Relaxed point defects in ZnSb4Te7 (P-3m1)

Each is one defect in a periodic cell, named by the atoms that it adds and removes. Nearby atoms may have rearranged, and its site needn't be the most stable one. Unless it was free, the lattice is the bulk crystal's, which may come from another functional.

One Te vacancy (Sb28Te48Zn7, charge +2), relaxed in r2SCAN+rVV10:
83
Lattice="8.5179 7.3767 0 10.6473 -3.6883 0 -4.2589 0 -23.8074" pbc="T T T"
Zn 2.197 3.703 -23.776
Zn 4.461 0.121 -23.556
Zn -0.152 0.171 -23.526
Zn 10.601 3.526 -23.523
Te 4.176 -2.396 -22.467
Te 2.148 1.212 -22.376
Te 8.568 5.008 -22.438
Te 10.682 1.161 -22.265
Te -2.236 1.272 -22.26
Te 6.483 1.306 -22.267
Te 4.285 4.934 -22.275
Sb 2.135 -1.236 -20.28
Sb 12.793 2.411 -20.263
Sb 6.357 -1.184 -20.176
Sb 0.007 2.396 -20.213
Sb 4.313 2.47 -20.247
Sb 8.575 2.463 -20.175
Sb 6.363 6.176 -20.235
Te 2.131 3.681 -18.578
Te 6.393 3.676 -18.556
Te 10.68 3.686 -18.556
Te 14.928 3.675 -18.557
Te 0.011 -0.047 -18.547
Te 4.231 0.004 -18.538
Te 8.512 -0.024 -18.547
Te 4.257 -2.436 -15.605
Te 8.513 -2.44 -15.601
Te 2.12 1.262 -15.602
Te 6.38 1.25 -15.604
Te 10.642 1.258 -15.607
Te 4.256 4.937 -15.606
Te 8.512 4.934 -15.6
Sb 2.114 -1.228 -13.895
Sb 6.37 -1.224 -13.886
Sb 10.626 -1.231 -13.886
Sb 4.235 2.458 -13.884
Sb 8.501 2.455 -13.893
Sb 12.764 2.457 -13.896
Sb 6.37 6.145 -13.889
Te -0.002 0.004 -11.92
Te 4.262 0.004 -11.914
Te 8.509 0 -11.915
Te 12.765 0 -11.93
Te 6.386 3.69 -11.914
Te 10.648 3.691 -11.924
Te 14.896 3.692 -11.908
Sb 8.534 -2.451 -9.947
Sb 2.138 1.24 -9.937
Sb 6.398 1.235 -9.923
Sb 10.663 1.24 -9.943
Sb 4.277 4.927 -9.941
Sb 8.531 4.922 -9.949
Sb 12.789 4.922 -9.926
Te 10.653 -1.252 -8.23
Te 2.097 -1.234 -8.221
Te 6.393 -1.249 -8.212
Te 4.251 2.444 -8.222
Te 8.539 2.448 -8.222
Te 12.765 2.441 -8.23
Te 6.39 6.11 -8.237
Te 4.2 0.032 -5.336
Te 8.583 0.027 -5.299
Te 12.769 0.004 -5.25
Te 14.898 3.622 -5.324
Te -0.166 0.013 -5.17
Te 6.403 3.583 -5.232
Te 10.715 3.782 -5.202
Sb 6.394 1.189 -3.669
Sb 8.47 -2.452 -3.577
Sb 14.861 1.233 -3.581
Sb 12.789 4.935 -3.634
Sb 10.67 1.199 -3.522
Sb 2.151 1.252 -3.534
Sb 8.49 4.912 -3.433
Te 10.607 -1.22 -1.574
Te 12.837 2.455 -1.555
Te 10.614 6.123 -1.561
Te 4.21 2.352 -1.539
Te 8.517 2.396 -1.527
Te 17.022 2.42 -1.533
Zn 12.795 -0.014 -0.095
Zn 10.642 3.715 -0.041
Zn 19.119 3.658 -0.033

One Te vacancy (Sb28Te48Zn7, charge -2), relaxed in r2SCAN+rVV10:
83
Lattice="8.5179 7.3767 0 10.6473 -3.6883 0 -4.2589 0 -23.8074" pbc="T T T"
Zn 8.524 -0.001 -23.8
Zn 6.392 3.69 -23.795
Zn 10.65 3.689 -23.778
Te 4.291 -2.473 -22.289
Te -2.097 1.218 -22.283
Te 2.161 1.217 -22.288
Te 6.426 1.207 -22.285
Te 10.69 1.207 -22.28
Te 4.308 4.903 -22.291
Te 8.55 4.883 -22.282
Sb 4.272 2.443 -20.254
Sb 8.552 2.429 -20.253
Sb 12.787 2.437 -20.257
Sb 2.173 -1.259 -20.232
Sb 6.435 -1.251 -20.234
Sb 0.004 2.406 -20.235
Sb 6.401 6.117 -20.237
Te 4.289 -0.04 -18.554
Te 2.141 3.635 -18.568
Te 6.436 3.634 -18.562
Te 10.678 3.628 -18.552
Te 14.936 3.632 -18.562
Te 0.045 -0.074 -18.542
Te 8.553 -0.056 -18.524
Te 8.525 -2.475 -15.664
Te 4.272 -2.432 -15.667
Te 4.277 4.833 -15.677
Te 2.116 1.247 -15.559
Te 6.39 1.261 -15.554
Te 8.515 4.899 -15.55
Te 10.679 1.303 -15.521
Sb 6.368 -1.26 -14.086
Sb 10.697 -1.142 -13.889
Sb 13.234 2.618 -13.874
Sb 1.956 -1.254 -13.839
Sb 8.612 2.51 -13.826
Sb 5.797 6.376 -13.833
Sb 4.263 2.344 -13.729
Te 12.781 0.057 -11.958
Te 4.302 -0.075 -11.92
Te 8.512 -0.051 -11.859
Te -0.074 -0.017 -11.929
Te 10.725 3.71 -11.889
Te 6.352 3.767 -11.894
Sb 6.386 1.349 -10.08
Sb 2.043 1.188 -9.993
Sb 13.386 4.684 -9.983
Sb 8.7 4.959 -9.981
Sb 8.092 -2.604 -9.928
Sb 10.595 1.149 -9.935
Sb 4.281 4.963 -9.737
Te 10.614 -1.299 -8.291
Te 2.137 -1.198 -8.269
Te 4.256 2.434 -8.263
Te 8.532 2.457 -8.26
Te 12.77 2.483 -8.153
Te 6.374 -1.144 -8.144
Te 6.376 6.126 -8.15
Te -0.033 0.058 -5.269
Te 4.212 0.055 -5.254
Te 8.5 0.054 -5.253
Te 12.735 0.053 -5.3
Te 6.361 3.731 -5.257
Te 14.873 3.747 -5.25
Te 10.597 3.762 -5.28
Sb 8.511 -2.438 -3.559
Sb 2.091 1.252 -3.567
Sb 6.377 1.25 -3.56
Sb 10.639 1.28 -3.586
Sb 14.854 1.252 -3.585
Sb 8.478 4.949 -3.576
Sb 12.757 4.947 -3.579
Te 6.337 -1.219 -1.526
Te 10.604 -1.211 -1.535
Te 4.217 2.483 -1.53
Te 8.485 2.469 -1.534
Te 12.742 2.465 -1.527
Te 17.003 2.471 -1.525
Te 10.61 6.181 -1.534
Zn 4.262 -0.001 -0.022
Zn 8.516 0.001 -0.007
Zn 6.381 3.679 -0.018
Zn 19.154 3.689 -0.033

One Zn vacancy (Sb28Te49Zn6, charge -2), relaxed in r2SCAN+rVV10:
83
Lattice="8.5179 7.3767 0 10.6473 -3.6883 0 -4.2589 0 -23.8074" pbc="T T T"
Zn 4.245 -0.011 -23.798
Zn 8.52 -0.016 -23.804
Zn 2.14 3.722 -23.796
Te 6.416 1.249 -22.293
Te -2.048 1.273 -22.251
Te 2.141 1.263 -22.268
Te 10.664 1.262 -22.292
Te 4.258 4.897 -22.257
Te 8.525 4.944 -22.296
Te 4.241 -2.403 -22.249
Sb 2.238 -1.257 -20.324
Sb -0.062 2.398 -20.305
Sb 4.253 2.552 -20.327
Sb 6.419 6.171 -20.26
Sb 6.368 -1.225 -20.245
Sb 12.799 2.42 -20.246
Sb 8.527 2.458 -20.247
Te -0.032 0.023 -18.57
Te 4.269 -0.046 -18.56
Te 8.509 0.001 -18.569
Te 2.188 3.698 -18.554
Te 6.413 3.692 -18.578
Te 10.666 3.673 -18.577
Te 14.913 3.677 -18.576
Te 8.507 -2.439 -15.607
Te 2.13 1.241 -15.615
Te 6.381 1.248 -15.606
Te 10.65 1.25 -15.61
Te 4.266 4.939 -15.603
Te 8.516 4.936 -15.607
Te 12.773 4.925 -15.602
Sb 2.115 -1.234 -13.895
Sb 6.375 -1.241 -13.894
Sb 10.633 -1.237 -13.901
Sb 4.242 2.451 -13.891
Sb 8.502 2.454 -13.896
Sb 12.765 2.455 -13.882
Sb 6.365 6.14 -13.889
Te 0.001 0.002 -11.905
Te 4.261 0.002 -11.9
Te 8.516 -0.002 -11.904
Te 2.127 3.685 -11.902
Te 6.388 3.688 -11.902
Te 10.644 3.684 -11.905
Te 14.902 3.683 -11.9
Sb 8.539 -2.452 -9.915
Sb 2.139 1.231 -9.923
Sb 6.403 1.233 -9.907
Sb 10.661 1.236 -9.913
Sb 4.272 4.922 -9.905
Sb 8.528 4.928 -9.91
Sb 12.789 4.921 -9.91
Te 6.386 -1.253 -8.196
Te 10.641 -1.254 -8.201
Te 2.13 -1.24 -8.204
Te 4.253 2.434 -8.194
Te 8.524 2.438 -8.197
Te 12.774 2.442 -8.191
Te 6.396 6.124 -8.197
Te 12.713 -0.015 -5.257
Te 10.631 3.726 -5.252
Te -0.011 0.003 -5.233
Te 4.233 0.01 -5.237
Te 8.493 -0.011 -5.233
Te 6.39 3.68 -5.245
Te 14.935 3.66 -5.241
Sb 8.494 -2.485 -3.555
Sb 6.369 1.229 -3.576
Sb 2.103 1.27 -3.553
Sb 8.538 4.91 -3.565
Sb 10.654 1.133 -3.476
Sb 14.957 1.288 -3.506
Sb 12.662 4.94 -3.494
Te 10.65 -1.21 -1.555
Te 16.958 2.406 -1.566
Te 10.666 6.087 -1.564
Te 6.383 -1.259 -1.513
Te 4.242 2.42 -1.522
Te 8.491 2.434 -1.516
Te 12.768 2.423 -1.54
Zn 4.257 0.006 -0.002
Zn 10.637 3.706 -0.005
Zn 14.941 3.691 -0.003

One Sb vacancy (Sb27Te49Zn7, charge -3), relaxed in r2SCAN+rVV10:
83
Lattice="8.5179 7.3767 0 10.6473 -3.6883 0 -4.2589 0 -23.8074" pbc="T T T"
Zn 4.446 0.17 -23.67
Zn 6.498 -3.431 -23.575
Zn 8.727 0.245 -23.649
Zn 6.475 4 -23.496
Zn -0.091 0.402 -23.367
Zn 10.809 4.099 -23.437
Te 10.718 1.538 -22.359
Te 6.462 1.569 -22.373
Te 8.559 5.257 -22.357
Te 2.232 1.46 -22.327
Te 4.244 5.224 -22.338
Te 4.354 -2.157 -22.21
Te 8.473 -2.103 -22.226
Sb 8.613 2.578 -20.258
Sb 4.351 2.563 -20.209
Sb -0.006 2.758 -20.15
Sb 6.3 6.395 -20.157
Sb 2.265 -0.934 -20.136
Sb 12.942 2.731 -20.105
Te 8.499 0.23 -18.666
Te 4.375 0.196 -18.621
Te 2.203 3.875 -18.551
Te 6.448 3.864 -18.574
Te 10.684 3.939 -18.555
Te -0.033 0.282 -18.545
Te 14.943 3.891 -18.483
Te 8.494 -2.499 -15.588
Te 2.108 1.179 -15.605
Te 6.378 1.172 -15.603
Te 10.633 1.179 -15.613
Te 4.249 4.848 -15.594
Te 8.495 4.884 -15.597
Te 12.763 4.878 -15.594
Sb 2.097 -1.3 -13.883
Sb 6.364 -1.314 -13.862
Sb 10.636 -1.316 -13.886
Sb 4.236 2.389 -13.886
Sb 8.495 2.372 -13.884
Sb 12.735 2.368 -13.891
Sb 6.349 6.066 -13.868
Te -0.033 -0.085 -11.906
Te 4.233 -0.087 -11.902
Te 8.497 -0.087 -11.903
Te 2.108 3.602 -11.905
Te 6.368 3.599 -11.91
Te 10.623 3.606 -11.911
Te 14.883 3.603 -11.907
Sb 8.5 -2.539 -9.905
Sb 2.117 1.156 -9.917
Sb 6.386 1.154 -9.918
Sb 10.637 1.165 -9.909
Sb 4.247 4.843 -9.9
Sb 8.511 4.847 -9.914
Sb 12.765 4.852 -9.927
Te 6.35 -1.348 -8.204
Te 10.61 -1.345 -8.204
Te 4.226 2.344 -8.204
Te 8.492 2.348 -8.206
Te 12.753 2.345 -8.203
Te 6.366 6.033 -8.197
Te 10.624 6.021 -8.211
Te 0.003 -0.222 -5.331
Te 4.183 -0.208 -5.319
Te 8.445 -0.217 -5.347
Te 12.725 -0.226 -5.348
Te 6.36 3.478 -5.348
Te 10.611 3.456 -5.339
Te 14.857 3.473 -5.328
Sb 2.07 1.071 -3.666
Sb 8.44 -2.548 -3.576
Sb 6.391 1.13 -3.617
Sb 10.665 1.105 -3.646
Sb 14.881 1.13 -3.59
Sb 8.496 4.798 -3.592
Sb 12.745 4.788 -3.581
Te 6.359 -1.5 -1.708
Te 8.445 2.22 -1.692
Te 12.72 2.201 -1.741
Te 16.982 2.215 -1.686
Te 10.571 5.888 -1.653
Te 10.519 -1.456 -1.608
Te 4.235 2.243 -1.59
Zn 6.374 3.625 -0.236

One interstitial Te atom (Sb28Te50Zn7, charge -2), relaxed in r2SCAN+rVV10:
85
Lattice="8.5179 7.3767 0 10.6473 -3.6883 0 -4.2589 0 -23.8074" pbc="T T T"
Te 4.288 -2.295 -22.351
Te -2.162 1.41 -22.374
Te 6.373 1.417 -22.387
Te 10.678 1.405 -22.403
Te 4.313 5.079 -22.352
Te 8.526 5.183 -22.372
Te 2.169 1.434 -22.334
Sb 0.027 2.624 -20.402
Sb 8.533 2.624 -20.448
Sb 12.783 2.58 -20.358
Sb 6.417 6.269 -20.36
Sb 2.166 -1.115 -20.34
Sb 6.391 -1.066 -20.333
Sb 4.228 2.562 -20.347
Te 0.057 0.167 -18.676
Te 8.542 0.306 -18.747
Te 2.078 3.802 -18.673
Te 6.446 3.82 -18.688
Te 10.672 3.801 -18.704
Te 14.866 3.854 -18.651
Te 4.274 0.147 -18.617
Te 8.571 -1.709 -16.203
Sb 6.422 6.189 -16.134
Te 3.95 4.584 -15.644
Te 8.87 4.577 -15.581
Te 2.144 1.051 -15.363
Te 6.352 1.219 -15.361
Te 12.799 4.796 -15.405
Te 10.714 1.118 -15.286
Sb 6.653 -1.642 -13.983
Sb 10.485 -1.531 -13.871
Sb 12.816 2.251 -13.654
Sb 2.196 -1.387 -13.612
Sb 4.273 2.293 -13.619
Sb 8.473 2.324 -13.617
Te 6.295 6.973 -13.501
Te 4.324 -0.128 -11.713
Te 8.516 -0.135 -11.709
Te 2.068 3.532 -11.721
Te 10.678 3.572 -11.684
Te 6.387 3.691 -11.703
Te 0.23 -0.057 -11.421
Te 14.686 3.681 -11.322
Sb 10.633 1.08 -9.766
Sb 6.403 1.284 -9.812
Sb 8.496 -2.54 -9.655
Sb 4.226 4.809 -9.713
Sb 8.566 4.865 -9.664
Sb 2.2 1.081 -9.647
Sb 12.774 4.823 -9.543
Te 6.397 -1.257 -7.982
Te 10.676 -1.303 -7.995
Te 8.559 2.33 -8.012
Te 12.739 2.303 -7.959
Te 6.348 6.032 -8.01
Te 4.424 2.375 -7.907
Te 10.502 6.131 -7.828
Te 4.237 0.049 -5.291
Te 8.508 0.047 -5.275
Te 12.78 0.033 -5.278
Te -0.068 0.07 -5.271
Te 6.383 3.742 -5.29
Te 10.617 3.736 -5.286
Te 14.877 3.734 -5.281
Sb 8.506 -2.378 -3.59
Sb 2.115 1.289 -3.606
Sb 6.371 1.304 -3.606
Sb 10.634 1.297 -3.602
Sb 14.888 1.314 -3.6
Sb 8.461 4.984 -3.61
Sb 12.737 4.991 -3.61
Te 6.346 -1.184 -1.555
Te 10.619 -1.214 -1.593
Te 4.233 2.454 -1.567
Te 8.489 2.474 -1.598
Te 12.762 2.484 -1.564
Te 17.032 2.479 -1.564
Te 10.61 6.152 -1.591
Zn 4.173 0.061 -0.166
Zn 10.661 -3.592 -0.072
Zn 8.514 0.063 -0.149
Zn 12.765 0.099 -0.087
Zn 6.399 3.777 -0.1
Zn 10.627 3.795 -0.083
Zn 14.912 3.796 -0.134

One interstitial Zn atom (Sb28Te49Zn8, charge +2), relaxed in r2SCAN+rVV10:
85
Lattice="8.5179 7.3767 0 10.6473 -3.6883 0 -4.2589 0 -23.8074" pbc="T T T"
Te -2.098 1.279 -22.377
Te 2.132 1.298 -22.385
Te 4.374 4.999 -22.35
Te 4.287 -2.359 -22.316
Te 6.446 1.272 -22.346
Te 10.733 1.28 -22.303
Te 8.571 4.899 -22.332
Sb 8.491 2.614 -20.456
Sb 2.334 -1.301 -20.446
Sb 6.416 -1.178 -20.35
Sb 12.638 2.346 -20.439
Sb 6.362 6.132 -20.371
Sb 0.04 2.403 -20.34
Sb 4.276 2.463 -20.305
Te 2.143 3.69 -18.657
Te 6.407 3.707 -18.658
Te 10.694 3.698 -18.691
Te 0.09 -0.007 -18.586
Te 4.306 0.019 -18.644
Te 8.56 0.009 -18.595
Te 14.969 3.709 -18.624
Zn 8.6 -2.487 -17.715
Te 4.255 -2.412 -15.506
Te 6.382 1.24 -15.496
Te 10.667 1.247 -15.498
Te 2.133 1.276 -15.502
Te 4.279 4.949 -15.502
Te 8.503 4.935 -15.504
Te 8.521 -2.416 -15.173
Sb 2.093 -1.228 -13.814
Sb 8.511 2.443 -13.802
Sb 4.248 2.469 -13.812
Sb 12.775 2.477 -13.811
Sb 6.241 -1.161 -13.667
Sb 10.763 -1.16 -13.673
Sb 6.377 6.038 -13.684
Te 0.013 0.004 -11.776
Te 4.21 0.031 -11.783
Te 8.515 0.008 -11.778
Te 12.822 0.037 -11.783
Te 6.398 3.655 -11.782
Te 10.657 3.694 -11.806
Te 14.898 3.687 -11.773
Sb 8.53 -2.459 -9.846
Sb 6.4 1.208 -9.782
Sb 2.114 1.262 -9.772
Sb 10.657 1.251 -9.835
Sb 4.306 4.942 -9.781
Sb 8.547 4.928 -9.848
Sb 12.781 4.927 -9.83
Te 6.391 -1.265 -8.111
Te 10.635 -1.241 -8.105
Te 4.26 2.446 -8.087
Te 8.519 2.435 -8.121
Te 12.776 2.459 -8.116
Te 6.411 6.125 -8.109
Te 10.635 6.135 -8.114
Te -0.048 -0.015 -5.309
Te 4.234 -0.006 -5.316
Te 8.476 -0.007 -5.298
Te 12.752 0.007 -5.316
Te 6.376 3.677 -5.287
Te 10.605 3.678 -5.313
Te 14.882 3.671 -5.34
Sb 8.457 -2.492 -3.657
Sb 2.09 1.211 -3.665
Sb 12.757 4.902 -3.668
Sb 6.354 1.234 -3.614
Sb 10.6 1.208 -3.647
Sb 14.865 1.222 -3.635
Sb 8.503 4.894 -3.615
Te 6.321 -1.279 -1.564
Te 10.559 -1.319 -1.591
Te 8.488 2.412 -1.584
Te 12.744 2.378 -1.57
Te 4.181 2.461 -1.61
Te 10.688 6.102 -1.615
Te 17.025 2.414 -1.537
Zn 12.587 -0.087 -0.209
Zn 8.456 -0.041 -0.16
Zn 6.305 3.62 -0.215
Zn 14.856 3.636 -0.226
Zn 8.624 7.277 -0.205
Zn 4.253 0.093 -0.138
Zn 10.629 3.695 -0.136

One interstitial Sb atom (Sb29Te49Zn7, charge +3), relaxed in r2SCAN+rVV10:
85
Lattice="8.5179 7.3767 0 10.6473 -3.6883 0 -4.2589 0 -23.8074" pbc="T T T"
Te -2.078 1.294 -22.384
Te 2.149 1.283 -22.386
Te 6.374 1.296 -22.364
Te 10.665 1.281 -22.383
Te 8.573 4.925 -22.39
Te 4.288 5.034 -22.372
Te 4.284 -2.392 -22.277
Sb 0 2.439 -20.606
Sb 6.366 -1.315 -20.406
Sb 2.233 -1.22 -20.369
Sb 4.388 2.369 -20.371
Sb 12.723 2.477 -20.365
Sb 8.588 2.602 -20.407
Sb 6.274 6.122 -20.368
Te 0.004 0.032 -18.712
Te 8.508 0.061 -18.729
Te 2.202 3.713 -18.698
Te 6.409 3.717 -18.666
Te 10.67 3.739 -18.657
Te 14.904 3.695 -18.659
Te 4.31 -0.006 -18.643
Sb -0.019 2.544 -17.081
Te 4.265 -2.437 -15.477
Te 6.377 1.268 -15.501
Te 4.28 4.945 -15.496
Te 8.518 4.921 -15.495
Te 8.488 -2.434 -15.367
Te 2.184 1.196 -15.376
Te 10.653 1.331 -15.37
Sb 2.112 -1.317 -13.745
Sb 6.296 -1.163 -13.732
Sb 4.288 2.492 -13.748
Sb 8.435 2.479 -13.748
Sb 12.884 2.495 -13.724
Sb 6.404 6.068 -13.744
Sb 10.638 -1.239 -13.469
Te 4.25 0.01 -11.788
Te 8.495 0.008 -11.758
Te 6.39 3.687 -11.789
Te 10.644 3.661 -11.758
Te 14.923 3.693 -11.771
Te 0.008 -0.03 -11.749
Te 12.801 0.012 -11.745
Sb 8.543 -2.455 -9.768
Sb 2.146 1.236 -9.768
Sb 10.664 1.226 -9.792
Sb 12.78 4.921 -9.834
Sb 6.373 1.22 -9.731
Sb 8.563 4.873 -9.744
Sb 4.285 4.955 -9.747
Te 10.663 -1.274 -8.075
Te 6.373 -1.247 -8.084
Te 8.522 2.395 -8.05
Te 12.782 2.445 -8.089
Te 6.411 6.133 -8.059
Te 10.654 6.121 -8.082
Te 4.259 2.447 -8.048
Te -0.02 -0.014 -5.314
Te 4.222 -0.019 -5.32
Te 8.492 -0.03 -5.34
Te 12.735 -0.013 -5.326
Te 6.379 3.682 -5.328
Te 10.62 3.676 -5.293
Te 14.891 3.677 -5.335
Sb 6.385 1.232 -3.659
Sb 10.607 1.213 -3.655
Sb 14.851 1.22 -3.666
Sb 8.5 -2.475 -3.647
Sb 2.112 1.191 -3.645
Sb 8.48 4.911 -3.632
Sb 12.773 4.909 -3.647
Te 6.391 -1.278 -1.583
Te 4.241 2.4 -1.62
Te 8.476 2.437 -1.603
Te 12.706 2.368 -1.605
Te 16.973 2.416 -1.574
Te 10.667 6.094 -1.601
Te 10.609 -1.328 -1.531
Zn 8.509 7.255 -0.266
Zn 12.801 -0.061 -0.203
Zn 4.298 0.007 -0.182
Zn 8.554 0.025 -0.187
Zn 6.337 3.648 -0.191
Zn 14.774 3.664 -0.25
Zn 10.626 3.698 -0.062

Te in place of one Zn atom (Sb28Te50Zn6, charge +2), relaxed in r2SCAN+rVV10:
84
Lattice="8.5179 7.3767 0 10.6473 -3.6883 0 -4.2589 0 -23.8074" pbc="T T T"
Zn 8.553 0.043 -23.785
Zn 6.419 3.634 -23.795
Zn 10.576 3.694 -23.792
Te 2.139 1.239 -22.277
Te 6.388 1.224 -22.258
Te 10.676 1.252 -22.271
Te 8.517 4.941 -22.265
Te 4.169 -2.376 -22.222
Te -2.024 1.303 -22.23
Te 4.265 4.775 -22.219
Sb 8.528 2.445 -20.263
Sb 2.097 -1.216 -20.176
Sb 6.399 -1.246 -20.171
Sb 4.304 2.384 -20.195
Sb 0.049 2.507 -20.192
Sb 12.78 2.462 -20.187
Sb 6.393 6.122 -20.216
Te 4.263 -0.07 -18.474
Te -0.012 0.005 -18.527
Te 8.529 -0.002 -18.531
Te 14.931 3.643 -18.509
Te 2.155 3.678 -18.517
Te 6.407 3.653 -18.546
Te 10.638 3.672 -18.535
Te 8.512 -2.433 -15.576
Te 2.122 1.248 -15.592
Te 6.384 1.244 -15.584
Te 10.638 1.249 -15.588
Te 4.258 4.924 -15.604
Te 8.514 4.936 -15.59
Te 12.774 4.933 -15.601
Sb 2.119 -1.236 -13.883
Sb 6.365 -1.233 -13.873
Sb 10.633 -1.237 -13.871
Sb 12.757 2.445 -13.902
Sb 4.235 2.454 -13.887
Sb 8.497 2.453 -13.876
Sb 6.387 6.148 -13.885
Te -0.005 -0.006 -11.913
Te 4.249 0.005 -11.896
Te 8.516 0.001 -11.907
Te 2.128 3.686 -11.904
Te 6.39 3.685 -11.902
Te 10.657 3.681 -11.912
Te 14.91 3.69 -11.895
Sb 8.52 -2.462 -9.924
Sb 2.149 1.239 -9.906
Sb 6.409 1.233 -9.931
Sb 10.671 1.233 -9.922
Sb 4.273 4.923 -9.938
Sb 8.54 4.917 -9.934
Sb 12.788 4.923 -9.925
Te 6.391 -1.251 -8.216
Te 2.131 -1.247 -8.207
Te 10.65 -1.237 -8.203
Te 4.266 2.437 -8.22
Te 8.522 2.437 -8.222
Te 12.785 2.437 -8.214
Te 6.393 6.118 -8.23
Te -0.032 0.045 -5.299
Te 4.265 0.015 -5.274
Te 8.495 0.031 -5.265
Te 12.749 0.009 -5.291
Te 6.374 3.688 -5.278
Te 14.916 3.683 -5.28
Te 10.641 3.758 -5.339
Sb 8.506 -2.435 -3.586
Sb 2.124 1.223 -3.625
Sb 14.855 1.177 -3.615
Sb 10.599 1.307 -3.622
Sb 8.5 4.935 -3.638
Sb 12.805 4.901 -3.634
Sb 6.375 1.24 -3.547
Te 10.64 -1.088 -1.594
Te 16.924 2.383 -1.582
Te 8.515 2.461 -1.557
Te 10.733 6.061 -1.589
Te 6.377 -1.256 -1.537
Te 4.227 2.434 -1.544
Te 12.762 2.446 -1.539
Zn 4.3 -0.004 0
Zn 8.484 0.054 -0.023
Zn 6.359 3.642 -0.031
Te 8.514 7.376 -0.006

Zn in place of one Te atom (Sb28Te48Zn8, charge +2), relaxed in r2SCAN+rVV10:
84
Lattice="8.5179 7.3767 0 10.6473 -3.6883 0 -4.2589 0 -23.8074" pbc="T T T"
Zn 8.527 0.013 -23.8
Zn 2.163 3.673 -23.795
Zn -0.146 0.11 -23.706
Zn 4.425 0.106 -23.699
Zn 10.629 3.545 -23.706
Te 4.197 -2.395 -22.451
Te 2.145 1.191 -22.399
Te 8.608 4.978 -22.434
Te 10.689 1.209 -22.288
Te -2.177 1.265 -22.29
Te 6.442 1.285 -22.288
Te 4.278 4.933 -22.312
Sb 2.143 -1.236 -20.28
Sb 12.794 2.422 -20.257
Sb 4.285 2.466 -20.252
Sb 6.378 6.163 -20.272
Sb 6.362 -1.193 -20.24
Sb 0.006 2.401 -20.245
Sb 8.57 2.48 -20.229
Te 0.002 -0.031 -18.57
Te 4.258 -0.006 -18.557
Te 8.51 -0.014 -18.6
Te 2.129 3.683 -18.573
Te 6.388 3.677 -18.579
Te 10.672 3.681 -18.562
Te 14.96 3.671 -18.58
Te 4.257 -2.442 -15.607
Te 8.512 -2.431 -15.599
Te 6.383 1.25 -15.592
Te 2.122 1.254 -15.606
Te 10.639 1.252 -15.606
Te 4.258 4.939 -15.604
Te 8.51 4.937 -15.602
Sb 2.109 -1.232 -13.893
Sb 6.372 -1.231 -13.881
Sb 10.631 -1.233 -13.888
Sb 4.236 2.458 -13.883
Sb 8.5 2.455 -13.883
Sb 12.763 2.454 -13.899
Sb 6.371 6.145 -13.885
Te -0.001 0.001 -11.91
Te 4.261 0.008 -11.898
Te 8.511 -0.003 -11.908
Te 12.765 0.001 -11.919
Te 6.383 3.687 -11.909
Te 10.653 3.689 -11.911
Te 14.898 3.687 -11.901
Sb 8.53 -2.459 -9.923
Sb 2.139 1.242 -9.925
Sb 6.406 1.233 -9.912
Sb 10.666 1.232 -9.921
Sb 4.278 4.924 -9.922
Sb 8.538 4.921 -9.939
Sb 12.788 4.924 -9.925
Te 2.106 -1.237 -8.211
Te 6.39 -1.249 -8.206
Te 10.644 -1.249 -8.205
Te 4.256 2.437 -8.209
Te 8.542 2.443 -8.201
Te 12.773 2.439 -8.21
Te 6.39 6.102 -8.207
Te 12.774 -0.012 -5.257
Te 14.911 3.676 -5.285
Te -0.135 0.046 -5.16
Te 4.223 0.01 -5.246
Te 8.505 0.012 -5.222
Te 6.393 3.586 -5.203
Te 10.695 3.778 -5.192
Sb 10.652 1.197 -3.552
Sb 14.87 1.22 -3.59
Sb 12.797 4.912 -3.569
Sb 8.446 -2.458 -3.491
Sb 2.128 1.236 -3.542
Sb 6.377 1.166 -3.518
Sb 8.469 4.913 -3.507
Te 10.613 -1.231 -1.565
Te 8.517 2.412 -1.552
Te 12.791 2.435 -1.56
Te 4.223 2.425 -1.534
Te 17.013 2.443 -1.547
Te 10.635 6.129 -1.548
Zn 6.394 -1.239 -1.362
Zn 10.669 3.719 -0.029
Zn 19.142 3.678 -0.029
